Relaxed structures from a DFT study of cyclo[CH2CH2CH2CHCH] adsorbed on Sc/Si-terminated ScSi(010) (axes c < a < b)

They can include metastable forms and reference structures, such as a clean host or a free molecule. Learned potentials proposed many of the starting structures, and made any amorphous part.

A slab (C5H8Sc32Si32), relaxed in rev-vdW-DF2 with the first 32 atoms held:
77
Lattice="10.8048 0 0 -0.896 10.7675 0 0 0 25" pbc="T T F"
Sc 0.619 0.673 6
Sc 6.022 0.673 6
Sc 3.096 3.365 6
Sc 8.499 3.365 6
Sc 0.171 6.057 6
Sc 5.574 6.057 6
Sc 2.648 8.749 6
Sc 8.051 8.749 6
Si 3.321 0.673 6.562
Si 8.723 0.673 6.562
Si 0.395 3.365 6.562
Si 5.798 3.365 6.562
Si 2.873 6.057 6.562
Si 8.275 6.057 6.562
Si -0.053 8.749 6.562
Si 5.35 8.749 6.562
Si 4.559 2.019 8.182
Si 9.961 2.019 8.182
Si 1.634 4.711 8.182
Si 7.036 4.711 8.182
Si 4.111 7.403 8.182
Si 9.514 7.403 8.182
Si 1.186 10.095 8.182
Si 6.588 10.095 8.182
Sc 1.858 2.019 8.744
Sc 7.26 2.019 8.744
Sc 4.335 4.711 8.744
Sc 9.738 4.711 8.744
Sc 1.41 7.403 8.744
Sc 6.812 7.403 8.744
Sc 3.887 10.095 8.744
Sc 9.289 10.095 8.744
Sc 4.554 2.015 10.939
Sc 9.957 2.016 10.932
Sc 1.646 4.698 10.923
Sc 4.109 7.399 10.938
Sc 9.511 7.402 10.94
Sc 1.179 10.087 10.95
Sc 6.572 10.105 10.925
Sc 7.045 4.725 10.958
Si 1.853 2 11.501
Si 7.256 2.037 11.502
Si 4.352 4.711 11.508
Si 9.738 4.707 11.492
Si 1.413 7.401 11.496
Si 6.805 7.404 11.5
Si 3.866 10.088 11.505
Si 9.284 10.097 11.495
Si 0.217 6.011 13.055
Si 7.998 8.796 13.067
Si 0.608 0.639 13.156
Si 6.004 0.681 13.162
Si 3.104 3.35 13.162
Si 8.501 3.396 13.164
Si 5.606 6.063 13.18
Si 2.611 8.735 13.168
Sc 3.303 0.657 13.6
Sc 8.703 0.694 13.569
Sc 0.403 3.343 13.564
Sc 5.802 3.369 13.597
Sc 2.887 6.04 13.579
Sc 5.326 8.759 13.574
Sc 8.414 6.197 13.775
Sc -0.194 8.59 13.835
C 9.347 7.313 15.593
H 9.784 5.105 15.717
H 8.238 7.497 15.667
H 1.123 6.216 15.998
C -0.584 8.411 16.065
H 9.748 9.389 16.246
C 9.796 6.038 16.333
C 0.407 6.373 16.83
H 9.131 5.841 17.193
C 0.332 7.873 17.154
H 1.327 8.345 17.179
H 0.725 5.746 17.677
H -0.114 8.006 18.162

A slab (C5H8Sc32Si32), relaxed in rev-vdW-DF2 with the first 32 atoms held:
77
Lattice="10.8048 0 0 -0.896 10.7675 0 0 0 25" pbc="T T F"
Sc 0.619 0.673 6
Sc 6.022 0.673 6
Sc 3.096 3.365 6
Sc 8.499 3.365 6
Sc 0.171 6.057 6
Sc 5.574 6.057 6
Sc 2.648 8.749 6
Sc 8.051 8.749 6
Si 3.321 0.673 6.562
Si 8.723 0.673 6.562
Si 0.395 3.365 6.562
Si 5.798 3.365 6.562
Si 2.873 6.057 6.562
Si 8.275 6.057 6.562
Si -0.053 8.749 6.562
Si 5.35 8.749 6.562
Si 4.559 2.019 8.182
Si 9.961 2.019 8.182
Si 1.634 4.711 8.182
Si 7.036 4.711 8.182
Si 4.111 7.403 8.182
Si 9.514 7.403 8.182
Si 1.186 10.095 8.182
Si 6.588 10.095 8.182
Sc 1.858 2.019 8.744
Sc 7.26 2.019 8.744
Sc 4.335 4.711 8.744
Sc 9.738 4.711 8.744
Sc 1.41 7.403 8.744
Sc 6.812 7.403 8.744
Sc 3.887 10.095 8.744
Sc 9.289 10.095 8.744
Sc 4.556 2.02 10.939
Sc 9.96 2.018 10.943
Sc 1.636 4.713 10.94
Sc 7.04 4.71 10.939
Sc 4.113 7.405 10.936
Sc 9.514 7.4 10.939
Sc 1.185 10.098 10.939
Sc 6.587 10.093 10.936
Si 1.852 2.022 11.509
Si 7.262 2.023 11.496
Si 4.334 4.709 11.496
Si 9.741 4.706 11.508
Si 1.409 7.402 11.496
Si 6.814 7.402 11.493
Si 3.887 10.096 11.493
Si 9.293 10.097 11.496
Si 0.621 0.669 13.162
Si 6.022 0.674 13.157
Si 3.1 3.366 13.159
Si 8.495 3.366 13.162
Si 0.172 6.061 13.158
Si 5.575 6.058 13.156
Si 8.052 8.749 13.157
Si 2.65 8.75 13.156
Sc 3.322 0.672 13.57
Sc 8.718 0.668 13.567
Sc 0.393 3.362 13.645
Sc 5.798 3.366 13.57
Sc 2.878 6.063 13.567
Sc 8.274 6.058 13.57
Sc -0.051 8.749 13.57
Sc 5.351 8.75 13.572
H 9.243 1.3 15.939
H 1.886 3.027 16.085
H -0.007 4.828 16.086
C 0.839 2.836 16.334
C -0.146 3.771 16.334
H 0.694 0.645 16.368
H 8.478 3.517 16.369
C 0.353 1.533 16.923
C 9.626 1.7 16.903
C 9.383 3.222 16.924
H 9.107 1.153 17.701
H 0.728 1.438 17.96
H 9.27 3.591 17.961

A slab (C5H8Sc32Si32), relaxed in rev-vdW-DF2 with the first 32 atoms held:
77
Lattice="10.8048 0 0 -0.896 10.7675 0 0 0 25" pbc="T T F"
Sc 0.619 0.673 6
Sc 6.022 0.673 6
Sc 3.096 3.365 6
Sc 8.499 3.365 6
Sc 0.171 6.057 6
Sc 5.574 6.057 6
Sc 2.648 8.749 6
Sc 8.051 8.749 6
Si 3.321 0.673 6.562
Si 8.723 0.673 6.562
Si 0.395 3.365 6.562
Si 5.798 3.365 6.562
Si 2.873 6.057 6.562
Si 8.275 6.057 6.562
Si -0.053 8.749 6.562
Si 5.35 8.749 6.562
Si 4.559 2.019 8.182
Si 9.961 2.019 8.182
Si 1.634 4.711 8.182
Si 7.036 4.711 8.182
Si 4.111 7.403 8.182
Si 9.514 7.403 8.182
Si 1.186 10.095 8.182
Si 6.588 10.095 8.182
Sc 1.858 2.019 8.744
Sc 7.26 2.019 8.744
Sc 4.335 4.711 8.744
Sc 9.738 4.711 8.744
Sc 1.41 7.403 8.744
Sc 6.812 7.403 8.744
Sc 3.887 10.095 8.744
Sc 9.289 10.095 8.744
Sc 4.553 2.021 10.94
Sc 9.958 2.014 10.931
Sc 1.65 4.698 10.923
Sc 4.112 7.4 10.938
Sc 9.513 7.402 10.947
Sc 1.177 10.09 10.949
Sc 6.576 10.106 10.924
Sc 7.046 4.728 10.96
Si 1.854 2.001 11.505
Si 7.257 2.039 11.501
Si 4.352 4.715 11.513
Si 9.74 4.701 11.485
Si 1.417 7.403 11.497
Si 6.809 7.406 11.504
Si 3.869 10.092 11.499
Si 9.283 10.099 11.497
Si 0.216 6.001 13.04
Si 2.62 8.744 13.149
Si 8.001 8.795 13.076
Si 0.608 0.635 13.161
Si 6.004 0.685 13.158
Si 3.105 3.354 13.168
Si 8.503 3.393 13.161
Si 5.614 6.068 13.188
Sc 3.303 0.657 13.603
Sc 8.703 0.692 13.572
Sc 0.404 3.34 13.567
Sc 5.804 3.371 13.597
Sc 2.888 6.05 13.597
Sc 5.328 8.767 13.57
Sc 8.436 6.199 13.795
Sc -0.188 8.588 13.849
H 9.295 5.128 15.527
H 1.477 6.916 15.637
C 9.329 7.399 15.646
H 8.369 7.9 15.858
C -0.268 8.19 16.058
C 9.421 5.99 16.254
C 0.787 7.173 16.482
H 0.56 4.97 16.6
H -0.436 9.002 16.778
C 0.024 5.89 16.896
H 8.629 5.821 17.002
H 1.44 7.557 17.281
H -0.085 5.857 17.991

A slab (C5H8Sc32Si32), relaxed in rev-vdW-DF2 with the first 32 atoms held:
77
Lattice="10.8048 0 0 -0.896 10.7675 0 0 0 25" pbc="T T F"
Sc 0.619 0.673 6
Sc 6.022 0.673 6
Sc 3.096 3.365 6
Sc 8.499 3.365 6
Sc 0.171 6.057 6
Sc 5.574 6.057 6
Sc 2.648 8.749 6
Sc 8.051 8.749 6
Si 3.321 0.673 6.562
Si 8.723 0.673 6.562
Si 0.395 3.365 6.562
Si 5.798 3.365 6.562
Si 2.873 6.057 6.562
Si 8.275 6.057 6.562
Si -0.053 8.749 6.562
Si 5.35 8.749 6.562
Si 4.559 2.019 8.182
Si 9.961 2.019 8.182
Si 1.634 4.711 8.182
Si 7.036 4.711 8.182
Si 4.111 7.403 8.182
Si 9.514 7.403 8.182
Si 1.186 10.095 8.182
Si 6.588 10.095 8.182
Sc 1.858 2.019 8.744
Sc 7.26 2.019 8.744
Sc 4.335 4.711 8.744
Sc 9.738 4.711 8.744
Sc 1.41 7.403 8.744
Sc 6.812 7.403 8.744
Sc 3.887 10.095 8.744
Sc 9.289 10.095 8.744
Sc 4.555 2.017 10.938
Sc 9.96 2.019 10.944
Sc 1.632 4.711 10.945
Sc 7.036 4.711 10.938
Sc 4.111 7.402 10.94
Sc 9.512 7.401 10.939
Sc 1.186 10.096 10.938
Sc 6.588 10.094 10.94
Si 1.852 2.023 11.508
Si 7.26 2.021 11.495
Si 4.331 4.706 11.495
Si 9.739 4.708 11.504
Si 1.407 7.401 11.495
Si 6.811 7.403 11.495
Si 3.887 10.093 11.495
Si 9.293 10.097 11.495
Si 8.496 3.367 13.149
Si 0.618 0.671 13.151
Si 6.023 0.673 13.16
Si 3.095 3.364 13.155
Si 0.168 6.056 13.152
Si 5.569 6.055 13.159
Si 2.648 8.746 13.16
Si 8.051 8.752 13.159
Sc 3.322 0.669 13.573
Sc 8.727 0.677 13.572
Sc 5.796 3.364 13.568
Sc 2.868 6.052 13.572
Sc 8.267 6.062 13.569
Sc -0.053 8.748 13.568
Sc 5.35 8.747 13.576
Sc 0.396 3.358 13.664
H 2.346 1.399 15.926
H 9.655 2.998 16.117
H 0.663 4.859 16.139
C -0.093 2.829 16.339
C 0.858 3.804 16.35
H 0.136 0.639 16.374
H 3.051 3.632 16.411
C 0.441 1.543 16.925
C 1.966 1.765 16.903
C 2.15 3.295 16.947
H 2.504 1.23 17.696
H 0.07 1.436 17.963
H 2.233 3.655 17.991

A slab (C5H8Sc32Si32), relaxed in rev-vdW-DF2 with the first 32 atoms held:
77
Lattice="10.8048 0 0 -0.896 10.7675 0 0 0 25" pbc="T T F"
Sc 0.619 0.673 6
Sc 6.022 0.673 6
Sc 3.096 3.365 6
Sc 8.499 3.365 6
Sc 0.171 6.057 6
Sc 5.574 6.057 6
Sc 2.648 8.749 6
Sc 8.051 8.749 6
Si 3.321 0.673 6.562
Si 8.723 0.673 6.562
Si 0.395 3.365 6.562
Si 5.798 3.365 6.562
Si 2.873 6.057 6.562
Si 8.275 6.057 6.562
Si -0.053 8.749 6.562
Si 5.35 8.749 6.562
Si 4.559 2.019 8.182
Si 9.961 2.019 8.182
Si 1.634 4.711 8.182
Si 7.036 4.711 8.182
Si 4.111 7.403 8.182
Si 9.514 7.403 8.182
Si 1.186 10.095 8.182
Si 6.588 10.095 8.182
Sc 1.858 2.019 8.744
Sc 7.26 2.019 8.744
Sc 4.335 4.711 8.744
Sc 9.738 4.711 8.744
Sc 1.41 7.403 8.744
Sc 6.812 7.403 8.744
Sc 3.887 10.095 8.744
Sc 9.289 10.095 8.744
Sc 4.576 2.004 10.922
Sc 9.967 2.029 10.949
Sc 1.636 4.712 10.946
Sc 7.043 4.714 10.932
Sc 9.502 7.413 10.925
Sc 1.189 10.094 10.937
Sc 6.586 10.101 10.94
Sc 4.096 7.392 10.96
Si 1.86 2.012 11.495
Si 7.279 2.025 11.506
Si 4.347 4.71 11.483
Si 9.735 4.716 11.498
Si 1.406 7.406 11.505
Si 6.793 7.405 11.501
Si 3.885 10.079 11.513
Si 9.291 10.113 11.499
Si 3.159 3.326 13.034
Si 0.623 0.701 13.148
Si 0.123 6.101 13.08
Si 6.034 0.665 13.168
Si 8.539 3.378 13.163
Si 5.548 6.05 13.16
Si 2.641 8.71 13.187
Si 8.039 8.765 13.158
Sc 3.328 0.66 13.599
Sc 8.739 0.691 13.602
Sc 5.825 3.359 13.568
Sc 8.255 6.074 13.572
Sc 5.345 8.741 13.596
Sc -0.072 8.769 13.57
Sc 0.558 3.509 13.846
Sc 2.747 5.89 13.784
C 1.668 4.856 15.637
H 3.91 5.272 15.552
H 2.39 1.866 15.668
H 1.064 5.751 15.871
C 1.028 3.563 16.048
H 4.295 3.072 16.192
C 3.079 4.918 16.238
C 2.152 2.618 16.465
C 3.415 3.485 16.721
H 0.207 3.638 16.774
H 3.115 5.638 17.073
H 1.874 2.014 17.343
H 3.671 3.501 17.791
